Crystal record: Ti2Mo3Si3 (Ibam)

The starting structure is a guess, made by putting other elements into another crystal's structure, and relaxing or resizing it with learned potentials.

Structure relaxed by r2SCAN in our DFT code. Also run on that structure: the hybrid HSE06 (our DFT code). Relaxed separately: PBEsol (our DFT code).

Computing times, on virtual CPUs of a shared AMD EPYC server
Method | k-points | One run
r2SCAN (our DFT code) | 7×7×7 | 2.2 min on 1 CPU
r2SCAN (VASP) | 7×7×7 | not given
PBEsol (our DFT code) | 7×7×7 | 83 s on 1 CPU
r2SCAN+D3(BJ) (our DFT code) | 7×7×7 | 77 s on 1 CPU
HSE06 (our DFT code) | 7×7×7 | 52 s on 16 CPUs
One run is the wall time to compute the 16-atom cell from scratch, at fixed geometry with those k-points, plus any analysis of its bands, orbitals and charges, which differs between methods.

HSE06 tends to make a metal's bands too wide and its moments too large, so a GGA is often nearer to measurement. The density of states is a broadened average over interpolated bands, and can be 20% or more from the value at the Fermi level itself.

The crystal is orthorhombic (Ibam). Its primitive cell in POSCAR format:
Ti2Mo3Si3
1.0
4.8588 4.8358 2.4685
-4.8588 -4.8358 2.4685
4.8588 -4.8358 -2.4685
Si Ti Mo
6 4 6
Direct
0.25 0.75 0.5
0.75 0.25 0.5
0.6634 0.665 0.3284
0.3366 0.335 0.6716
0.1634 0.835 0.9983
0.8366 0.165 0.0017
0.5794 0.2253 0.8048
0.4206 0.7747 0.1952
0.0794 0.2747 0.3541
0.9206 0.7253 0.6459
0.75 0.75 0
0.25 0.25 0
0.7173 0.9233 0.6405
0.2827 0.0767 0.3595
0.2173 0.5767 0.794
0.7827 0.4233 0.206

Property | Method and value
Formation energy (eV/atom) | r2SCAN gives −0.623, PBEsol gives −0.665
Volume per atom (Å³) | r2SCAN gives 14.50, PBEsol gives 14.27
Bulk modulus (GPa) | PBEsol gives 214
Density of states within 0.4 eV of E_F (states/eV per atom) | r2SCAN gives 0.59, HSE06 gives 0.44, PBEsol gives 0.63
Shear modulus (GPa) | PBEsol gives 119
Debye temperature from elasticity (K) | PBEsol gives 572

It has no band gap in r2SCAN, and the states at the Fermi level are mainly Mo d and Ti d. It has none in HSE06 either.

At 0 K, PBEsol finds no imaginary vibration at the zone centre.